Relaxed structures from a DFT study of perovskite SrHfO3 with 2 Y for Sr and 1 Sr vacancy in 8 formula units; lowest arrangement found, stress-free

They can include metastable forms, forms that only their symmetry keeps from distorting, and reference structures, such as a clean host or a free molecule. Many lattices were held, and may come from another functional. Learned potentials proposed many of the starting structures, and made any amorphous part.

A crystal, started in the perovskite structure (Hf8Sr5Y2O24), loosely relaxed in PBEsol with the lattice free:
{"group": "Pm", "cell": {"a": 8.072, "b": 8.035, "c": 8.09, "beta": 90.9}, "sites": [["Hf", "2c", 0.2445, 0.2458, 0.2432], ["Hf", "2c", 0.2484, 0.2474, 0.7457], ["Hf", "2c", 0.7409, 0.2472, 0.2495], ["Hf", "2c", 0.7486, 0.2505, 0.7436], ["O", "1a", 0.1737, 0, 0.1913], ["O", "1a", 0.2633, 0, 0.8244], ["O", "1a", 0.719, 0, 0.7348], ["O", "1a", 0.7842, 0, 0.2808], ["O", "1b", 0.2283, 0.5, 0.7022], ["O", "1b", 0.2876, 0.5, 0.2736], ["O", "1b", 0.7246, 0.5, 0.1787], ["O", "1b", 0.8183, 0.5, 0.7982], ["O", "2c", 0.1882, 0.3062, 0.9927], ["O", "2c", 0.2545, 0.2183, 0.4936], ["O", "2c", 0.4927, 0.2265, 0.1898], ["O", "2c", 0.5, 0.2861, 0.7849], ["O", "2c", 0.7297, 0.3073, 0.4965], ["O", "2c", 0.802, 0.2041, 0.9976], ["O", "2c", 0.9931, 0.3077, 0.2651], ["O", "2c", 0.9988, 0.1915, 0.7222], ["Sr", "1a", 0.0121, 0, 0.4839], ["Sr", "1a", 0.5265, 0, 0.9805], ["Sr", "1b", 0.468, 0.5, 0.0101], ["Sr", "1b", 0.4801, 0.5, 0.5113], ["Sr", "1b", 0.9922, 0.5, 0.5023], ["Y", "1a", 0.9991, 0, 0.9559], ["Y", "1b", 0.9776, 0.5, 0.0368]]}

A crystal, started in the perovskite structure (Hf8Sr5Y2O24), loosely relaxed in PBEsol with the lattice free:
{"group": "Pm", "cell": {"a": 8.052, "b": 8.081, "c": 8.058, "beta": 91.01}, "sites": [["Hf", "2c", 0.2459, 0.2498, 0.2425], ["Hf", "2c", 0.2505, 0.2499, 0.7473], ["Hf", "2c", 0.7506, 0.25, 0.2516], ["Hf", "2c", 0.7545, 0.2519, 0.7436], ["O", "1a", 0.184, 0, 0.2018], ["O", "1a", 0.2812, 0, 0.8246], ["O", "1a", 0.6992, 0, 0.7277], ["O", "1a", 0.7732, 0, 0.3027], ["O", "1b", 0.2639, 0.5, 0.7221], ["O", "1b", 0.3051, 0.5, 0.2589], ["O", "1b", 0.7104, 0.5, 0.1995], ["O", "1b", 0.7677, 0.5, 0.8002], ["O", "2c", 0.0005, 0.1851, 0.7295], ["O", "2c", 0.194, 0.2854, 0.9948], ["O", "2c", 0.2854, 0.2059, 0.4968], ["O", "2c", 0.4958, 0.193, 0.1885], ["O", "2c", 0.5025, 0.2556, 0.8072], ["O", "2c", 0.6907, 0.275, 0.4993], ["O", "2c", 0.792, 0.1841, 0.9998], ["O", "2c", 0.9967, 0.2812, 0.2773], ["Sr", "1a", 0.0202, 0, 0.478], ["Sr", "1a", 0.5168, 0, 0.477], ["Sr", "1b", 0.4794, 0.5, 0.9968], ["Sr", "1b", 0.4853, 0.5, 0.5048], ["Sr", "1b", 0.9828, 0.5, 0.0312], ["Y", "1a", 0.0167, 0, 0.9669], ["Y", "1a", 0.5377, 0, 0.9711]]}

A crystal, started in the perovskite structure (Hf8Sr5Y2O24), loosely relaxed in PBEsol with the lattice free:
{"group": "Pmm2", "cell": {"a": 8.093, "b": 8.094, "c": 8.05}, "sites": [["Hf", "4i", 0.2455, 0.2497, 0.7504], ["Hf", "4i", 0.2517, 0.2533, 0.2501], ["O", "2e", 0.2115, 0, 0.6825], ["O", "2e", 0.2512, 0, 0.308], ["O", "2f", 0.2348, 0.5, 0.2155], ["O", "2f", 0.3068, 0.5, 0.7739], ["O", "2g", 0, 0.222, 0.3084], ["O", "2g", 0, 0.2715, 0.6882], ["O", "2h", 0.5, 0.2038, 0.7654], ["O", "2h", 0.5, 0.2477, 0.2042], ["O", "4i", 0.2278, 0.1991, 0.997], ["O", "4i", 0.3033, 0.3023, 0.4981], ["Sr", "1a", 0, 0, 0.0213], ["Sr", "1b", 0, 0.5, 0.4759], ["Sr", "1c", 0.5, 0, 0.0049], ["Sr", "1c", 0.5, 0, 0.512], ["Sr", "1d", 0.5, 0.5, 0.0148], ["Y", "1a", 0, 0, 0.4899], ["Y", "1d", 0.5, 0.5, 0.5548]]}

A crystal, started in the perovskite structure (Hf8Sr5Y2O24), loosely relaxed in PBEsol with the lattice free:
{"group": "Pmm2", "cell": {"a": 8.082, "b": 8.099, "c": 8.047}, "sites": [["Hf", "4i", 0.2418, 0.2423, 0.2484], ["Hf", "4i", 0.254, 0.2519, 0.7449], ["O", "2e", 0.2324, 0, 0.3], ["O", "2e", 0.2906, 0, 0.7238], ["O", "2f", 0.2501, 0.5, 0.8135], ["O", "2f", 0.3119, 0.5, 0.1997], ["O", "2g", 0, 0.2578, 0.7281], ["O", "2g", 0, 0.3144, 0.2718], ["O", "2h", 0.5, 0.2197, 0.2339], ["O", "2h", 0.5, 0.2739, 0.8179], ["O", "4i", 0.216, 0.2083, 0.002], ["O", "4i", 0.2975, 0.3117, 0.5004], ["Sr", "1a", 0, 0, 0.9496], ["Sr", "1b", 0, 0.5, 0.0028], ["Sr", "1b", 0, 0.5, 0.5132], ["Sr", "1c", 0.5, 0, 0.4755], ["Sr", "1c", 0.5, 0, 0.9882], ["Y", "1d", 0.5, 0.5, 0.4187], ["Y", "1d", 0.5, 0.5, 0.9784]]}

A crystal, started in the perovskite structure (Hf8Sr5Y2O24), loosely relaxed in PBEsol with the lattice free:
{"group": "Pmm2", "cell": {"a": 8.041, "b": 8.056, "c": 8.124}, "sites": [["Hf", "4i", 0.2518, 0.2513, 0.2501], ["Hf", "4i", 0.2535, 0.2428, 0.7507], ["O", "2e", 0.2393, 0, 0.1979], ["O", "2e", 0.2965, 0, 0.8288], ["O", "2f", 0.1922, 0.5, 0.7279], ["O", "2f", 0.299, 0.5, 0.2833], ["O", "2g", 0, 0.1913, 0.7318], ["O", "2g", 0, 0.2628, 0.2861], ["O", "2h", 0.5, 0.2253, 0.1751], ["O", "2h", 0.5, 0.3031, 0.7803], ["O", "4i", 0.1984, 0.3021, 0.0006], ["O", "4i", 0.2678, 0.2303, 0.502], ["Sr", "1a", 0, 0, 0.4848], ["Sr", "1a", 0, 0, 0.9899], ["Sr", "1b", 0, 0.5, 0.4916], ["Sr", "1d", 0.5, 0.5, 0.0175], ["Sr", "1d", 0.5, 0.5, 0.5211], ["Y", "1b", 0, 0.5, 0.9457], ["Y", "1c", 0.5, 0, 0.0258]]}

A crystal, started in the perovskite structure (Hf8Sr5Y2O24), relaxed in PBEsol with the lattice free:
{"group": "Pm", "cell": {"a": 8.024, "b": 8.073, "c": 8.093, "beta": 91.07}, "sites": [["Hf", "2c", 0.2495, 0.2491, 0.2483], ["Hf", "2c", 0.2504, 0.2481, 0.7482], ["Hf", "2c", 0.7493, 0.2512, 0.2501], ["Hf", "2c", 0.7577, 0.2496, 0.7483], ["O", "1a", 0.2235, 0, 0.1857], ["O", "1a", 0.3, 0, 0.7834], ["O", "1a", 0.7132, 0, 0.7325], ["O", "1a", 0.7823, 0, 0.2491], ["O", "1b", 0.189, 0.5, 0.7304], ["O", "1b", 0.2721, 0.5, 0.2924], ["O", "1b", 0.6763, 0.5, 0.212], ["O", "1b", 0.79, 0.5, 0.8201], ["O", "2c", 0.0043, 0.2351, 0.8204], ["O", "2c", 0.2271, 0.2282, 0.5006], ["O", "2c", 0.2972, 0.3174, 0.0011], ["O", "2c", 0.4982, 0.2055, 0.2885], ["O", "2c", 0.5024, 0.31, 0.7295], ["O", "2c", 0.695, 0.2338, 0.9996], ["O", "2c", 0.7759, 0.3025, 0.5016], ["O", "2c", 0.9969, 0.3059, 0.1942], ["Sr", "1a", 0.4821, 0, 0.5109], ["Sr", "1a", 0.5003, 0, 0.0221], ["Sr", "1a", 0.9759, 0, 0.0121], ["Sr", "1b", 0.0181, 0.5, 0.4764], ["Sr", "1b", 0.511, 0.5, 0.4846], ["Y", "1b", 0.0398, 0.5, 0.9761], ["Y", "1b", 0.529, 0.5, 0.9678]]}

A crystal, started in the perovskite structure (Hf8Sr5Y2O24), relaxed in r2SCAN+rVV10 with the lattice free:
{"group": "Pm", "cell": {"a": 8.031, "b": 8.079, "c": 8.1, "beta": 90.95}, "sites": [["Hf", "2c", 0.2491, 0.2487, 0.2487], ["Hf", "2c", 0.2501, 0.2476, 0.7478], ["Hf", "2c", 0.7495, 0.2509, 0.2506], ["Hf", "2c", 0.7577, 0.2493, 0.7481], ["O", "1a", 0.2237, 0, 0.1869], ["O", "1a", 0.2983, 0, 0.7837], ["O", "1a", 0.7142, 0, 0.733], ["O", "1a", 0.7822, 0, 0.252], ["O", "1b", 0.192, 0.5, 0.7305], ["O", "1b", 0.2721, 0.5, 0.2908], ["O", "1b", 0.6785, 0.5, 0.2122], ["O", "1b", 0.7889, 0.5, 0.8183], ["O", "2c", 0.0042, 0.2358, 0.8189], ["O", "2c", 0.2262, 0.2281, 0.5005], ["O", "2c", 0.2967, 0.3154, 0.001], ["O", "2c", 0.4981, 0.2071, 0.2879], ["O", "2c", 0.5023, 0.3075, 0.7294], ["O", "2c", 0.697, 0.233, 0.9998], ["O", "2c", 0.7756, 0.3015, 0.5016], ["O", "2c", 0.9969, 0.3053, 0.1945], ["Sr", "1a", 0.4844, 0, 0.5105], ["Sr", "1a", 0.4997, 0, 0.0209], ["Sr", "1a", 0.9759, 0, 0.0114], ["Sr", "1b", 0.0174, 0.5, 0.4776], ["Sr", "1b", 0.5098, 0.5, 0.485], ["Y", "1b", 0.0386, 0.5, 0.9769], ["Y", "1b", 0.5276, 0.5, 0.9692]]}

A crystal, started in the perovskite structure (Hf8Sr5Y2O24), relaxed in LDA with the lattice free:
{"group": "Pm", "cell": {"a": 7.956, "b": 8.008, "c": 8.03, "beta": 91.12}, "sites": [["Hf", "2c", 0.2494, 0.2487, 0.2476], ["Hf", "2c", 0.2506, 0.248, 0.7483], ["Hf", "2c", 0.7493, 0.2516, 0.2505], ["Hf", "2c", 0.7579, 0.25, 0.7483], ["O", "1a", 0.223, 0, 0.1828], ["O", "1a", 0.3018, 0, 0.7834], ["O", "1a", 0.7123, 0, 0.7335], ["O", "1a", 0.7825, 0, 0.2487], ["O", "1b", 0.1884, 0.5, 0.7295], ["O", "1b", 0.2724, 0.5, 0.292], ["O", "1b", 0.6747, 0.5, 0.2126], ["O", "1b", 0.7906, 0.5, 0.8214], ["O", "2c", 0.0046, 0.2352, 0.8223], ["O", "2c", 0.2267, 0.228, 0.5002], ["O", "2c", 0.298, 0.3184, 0.0008], ["O", "2c", 0.4982, 0.2041, 0.2894], ["O", "2c", 0.5025, 0.311, 0.7288], ["O", "2c", 0.6938, 0.2343, 0.9996], ["O", "2c", 0.7764, 0.3043, 0.5018], ["O", "2c", 0.9968, 0.3067, 0.1935], ["Sr", "1a", 0.4815, 0, 0.5122], ["Sr", "1a", 0.5006, 0, 0.0228], ["Sr", "1a", 0.974, 0, 0.012], ["Sr", "1b", 0.0191, 0.5, 0.4752], ["Sr", "1b", 0.5108, 0.5, 0.4843], ["Y", "1b", 0.0407, 0.5, 0.9763], ["Y", "1b", 0.5293, 0.5, 0.9675]]}
